Relaxed structures from a DFT study of a vacancy of O next to a vacancy of O in Al2O3 (R-3c)

They can include metastable forms, forms that only their symmetry keeps from distorting, and reference structures, such as a clean host or a free molecule. Many lattices were held, and may come from another functional. Learned potentials proposed many of the starting structures, and made any amorphous part.

A supercell with the defect (76 Al and 112 O atoms, charge -2), relaxed in r2SCAN:
188
Lattice="4.7596 10.9917 -4.3321 7.1393 -9.6178 -4.3321 -11.8989 -1.374 -4.3321" pbc="T T T"
Al 0.008 -0.006 -11.097
Al 0.008 -2.761 -10.603
Al -2.362 1.363 -10.599
Al 2.383 1.379 -10.6
O -0.665 1.332 -9.883
O -3.111 -5.387 -9.753
O -0.911 -4.148 -9.787
O -3.099 -2.854 -9.752
O 1.655 -2.867 -9.751
O -0.706 -1.273 -9.831
O 1.473 0.001 -9.766
O -3.097 2.856 -9.76
O 1.671 2.88 -9.765
O -0.915 4.129 -9.756
O 4.023 -1.267 -9.742
O -3.288 -0.003 -9.742
O 6.196 0.004 -9.714
O 4.023 1.268 -9.743
O -3.109 5.376 -9.749
Al -4.754 -5.492 -8.904
Al 0.01 -5.495 -8.916
Al 2.369 -1.373 -8.903
Al 7.137 -1.375 -8.894
Al -4.749 2.73 -8.896
Al 0.022 2.749 -8.927
Al 4.751 2.757 -8.901
Al -2.383 6.852 -8.901
Al -2.31 -1.342 -8.785
Al -0.023 0.01 -8.465
Al -4.757 -8.243 -8.435
Al -2.373 -4.096 -8.437
Al 2.37 -4.123 -8.412
Al -4.759 -0.005 -8.416
Al 4.76 0.001 -8.415
Al 9.52 -0.004 -8.418
Al -2.368 4.089 -8.415
Al 2.383 4.14 -8.428
Al -4.751 8.235 -8.428
O -1.613 -2.651 -7.676
O -3.816 -9.622 -7.615
O -1.644 -8.351 -7.587
O -6.417 -8.342 -7.61
O -4.027 -6.759 -7.586
O 0.725 -6.751 -7.578
O -6.218 -5.496 -7.583
O -1.462 -5.491 -7.593
O -4.029 -4.233 -7.576
O 0.718 -4.218 -7.577
O 5.491 -4.231 -7.576
O -6.42 -2.644 -7.578
O 3.113 -2.636 -7.579
O 7.866 -2.642 -7.579
O -3.905 -1.38 -7.592
O 0.935 -1.369 -7.585
O 5.681 -1.377 -7.575
O 10.449 -1.387 -7.603
O -6.422 -0.113 -7.583
O 3.117 -0.109 -7.578
O 7.868 -0.111 -7.576
O -4.013 1.477 -7.625
O 0.791 1.522 -7.62
O 5.486 1.49 -7.575
O 10.251 1.488 -7.604
O -6.211 2.74 -7.589
O -1.425 2.711 -7.617
O 8.061 2.748 -7.576
O 3.312 2.763 -7.583
O -4.012 3.997 -7.58
O 0.735 4.027 -7.59
O 5.489 4.022 -7.573
O -6.399 5.598 -7.591
O -1.653 5.59 -7.578
O 3.109 5.615 -7.58
O -3.843 6.851 -7.58
O 0.915 6.863 -7.573
O -6.396 8.126 -7.611
O -1.671 8.112 -7.564
O -4.023 9.723 -7.586
O 3.29 -5.47 -7.542
Al -2.091 0.976 -7.134
Al -7.135 -6.873 -6.739
Al -2.371 -6.86 -6.747
Al 2.372 -6.857 -6.726
Al -4.747 -2.737 -6.729
Al -0.091 -2.681 -6.742
Al 4.761 -2.747 -6.735
Al 9.522 -2.742 -6.738
Al -7.126 1.379 -6.735
Al 2.387 1.38 -6.743
Al 7.142 1.374 -6.728
Al -4.756 5.463 -6.728
Al -0.002 5.489 -6.737
Al 4.758 5.503 -6.738
Al -2.383 9.613 -6.729
Al -4.758 -5.489 -6.26
Al -0.004 -5.463 -6.269
Al 4.756 -5.502 -6.259
Al -7.147 -1.38 -6.254
Al 2.367 -1.379 -6.262
Al -9.52 2.747 -6.261
Al -4.669 2.681 -6.254
Al -0.012 2.737 -6.268
Al 4.764 2.752 -6.258
Al 2.376 6.873 -6.258
Al 7.141 6.862 -6.259
Al 2.372 -9.612 -6.232
Al 7.157 -1.368 -6.24
Al -2.389 6.86 -6.249
Al -2.669 -0.975 -5.862
O 4.028 -9.732 -5.393
O 1.636 -8.126 -5.386
O 6.411 -8.132 -5.421
O -0.917 -6.852 -5.417
O 3.831 -6.857 -5.394
O -3.106 -5.59 -5.419
O 1.64 -5.598 -5.407
O 6.413 -5.602 -5.418
O -5.495 -4.027 -5.407
O -0.747 -3.996 -5.417
O 4.033 -4.007 -5.407
O -8.072 -2.763 -5.413
O -3.335 -2.711 -5.38
O 1.452 -2.74 -5.408
O 6.22 -2.745 -5.411
O -10.245 -1.49 -5.421
O -5.551 -1.522 -5.378
O -0.747 -1.477 -5.373
O 4.027 -1.485 -5.415
O -7.877 0.108 -5.418
O 1.663 0.113 -5.414
O 6.399 0.113 -5.426
O -10.441 1.377 -5.423
O -5.695 1.369 -5.412
O -0.853 1.381 -5.404
O 3.841 1.378 -5.416
O -7.872 2.637 -5.418
O 1.661 2.644 -5.42
O 6.406 2.635 -5.427
O -5.477 4.218 -5.42
O -0.731 4.234 -5.421
O 4.031 4.234 -5.416
O -3.298 5.491 -5.404
O 1.458 5.496 -5.413
O 6.224 5.489 -5.415
O -0.732 6.759 -5.411
O 4.034 6.754 -5.42
O 1.657 8.342 -5.386
O 6.41 8.344 -5.423
O 3.837 9.618 -5.421
O -3.147 2.651 -5.321
Al 4.759 -8.24 -4.579
Al -2.392 -4.089 -4.582
Al 2.371 -4.111 -4.576
Al -9.519 -0.001 -4.582
Al -0.001 0.006 -4.581
Al 4.76 -0.001 -4.57
Al -2.386 4.096 -4.56
Al 2.38 4.122 -4.575
Al 4.761 8.242 -4.581
Al -4.737 -0.011 -4.532
Al -2.449 1.342 -4.212
Al 2.378 -6.868 -4.083
Al -4.781 -2.749 -4.069
Al -0.011 -2.73 -4.101
Al 4.76 -2.748 -4.09
Al -7.128 1.373 -4.094
Al 2.379 1.375 -4.095
Al -0.006 5.492 -4.093
Al 4.769 5.485 -4.089
O 0.915 -4.115 -3.25
O -1.471 0.003 -3.255
O 3.112 2.859 -3.25
O 0.919 4.119 -3.254
O 3.106 5.381 -3.258
O 3.105 -5.38 -3.245
O -1.663 -2.855 -3.237
O 3.108 -2.86 -3.249
O 0.733 -1.261 -3.238
O -6.232 -0.001 -3.231
O 3.298 -0.004 -3.249
O -4.054 1.273 -3.165
O 0.741 1.261 -3.239
O -1.66 2.854 -3.245
O -4.095 -1.332 -3.113
Al -2.398 -1.363 -2.398
Al 2.376 -1.378 -2.407
Al -0.017 2.742 -2.424
Al -0.003 0 -1.937
